Relaxed crystal structures

Y3ScGe3 (R3c), relaxed in r2SCAN:
{"group": "R3c", "cell": {"a": 12.361, "c": 7.496}, "sites": [["Sc", "6a", 0, 0, 0.125], ["Y", "18b", 0.2085, 0.9215, 0.2896], ["Ge", "18b", 0.8395, 0.0419, 0.4174]]}

Y8Ge5C2 (I-4), relaxed in r2SCAN:
{"group": "I-4", "cell": {"a": 8.627, "c": 8.926}, "sites": [["Y", "8g", 0.0647, 0.8189, 0.6899], ["Y", "8g", 0.2917, 0.0642, 0.9439], ["Ge", "8g", 0.3731, 0.756, 0.8782], ["Ge", "2d", 0, 0.5, 0.75], ["C", "4e", 0, 0, 0.0765]]}

Y5Ge3 (P63/mcm), relaxed in PBE:
{"group": "P6_3/mcm", "cell": {"a": 8.518, "c": 6.435}, "sites": [["Y", "4d", "1/3", "2/3", 0], ["Y", "6g", 0.2424, 0, 0.25], ["Ge", "6g", 0.6061, 0, 0.25]]}

Y3Sc2Ge3 (P63/mcm), relaxed in PBE:
{"group": "P6_3/mcm", "cell": {"a": 8.354, "c": 6.113}, "sites": [["Sc", "4d", "1/3", "2/3", 0], ["Y", "6g", 0.2457, 0, 0.25], ["Ge", "6g", 0.6021, 0, 0.25]]}

Y4ScGe3 (P-31m), relaxed in PBE:
{"group": "P-31m", "cell": {"a": 8.429, "c": 6.28}, "sites": [["Sc", "2c", "1/3", "2/3", 0], ["Y", "2d", "1/3", "2/3", 0.5], ["Y", "6k", 0.244, 0, 0.2458], ["Ge", "6k", 0.6035, 0, 0.2358]]}

Y4ZrGe3 (P-31m), relaxed in PBE:
{"group": "P-31m", "cell": {"a": 8.431, "c": 6.243}, "sites": [["Zr", "2c", "1/3", "2/3", 0], ["Y", "2d", "1/3", "2/3", 0.5], ["Y", "6k", 0.2448, 0, 0.2444], ["Ge", "6k", 0.6031, 0, 0.23]]}

Y4MgGe3 (P-31m), relaxed in r2SCAN:
{"group": "P-31m", "cell": {"a": 8.405, "c": 6.285}, "sites": [["Mg", "2c", "1/3", "2/3", 0], ["Y", "2d", "1/3", "2/3", 0.5], ["Y", "6k", 0.2484, 0, 0.2415], ["Ge", "6k", 0.6071, 0, 0.245]]}

Y7Sc3Ge6 (P-62m), relaxed in PBE:
{"group": "P-62m", "cell": {"a": 8.348, "c": 6.359}, "sites": [["Sc", "3f", 0.2381, 0, 0], ["Y", "3g", 0.7593, 0, 0.5], ["Y", "4h", "1/3", "2/3", 0.2471], ["Ge", "3f", 0.6159, 0, 0], ["Ge", "3g", 0.3963, 0, 0.5]]}

Y3Sc2Ge3 (Cm), relaxed in r2SCAN:
{"group": "Cm", "cell": {"a": 8.252, "b": 14.385, "c": 6.237, "beta": 90.12}, "sites": [["Sc", "4b", 0, 0.3356, 0], ["Y", "4b", 0.0006, 0.3304, 0.4963], ["Y", "2a", 0.2391, 0, 0.2469], ["Sc", "4b", 0.8767, 0.1219, 0.2345], ["Y", "2a", 0.7586, 0, 0.7467], ["Y", "4b", 0.1198, 0.1225, 0.7528], ["Ge", "2a", 0.615, 0, 0.2389], ["Ge", "4b", 0.6933, 0.3012, 0.2312], ["Ge", "2a", 0.3958, 0, 0.7569], ["Ge", "4b", 0.2996, 0.3012, 0.7706]]}
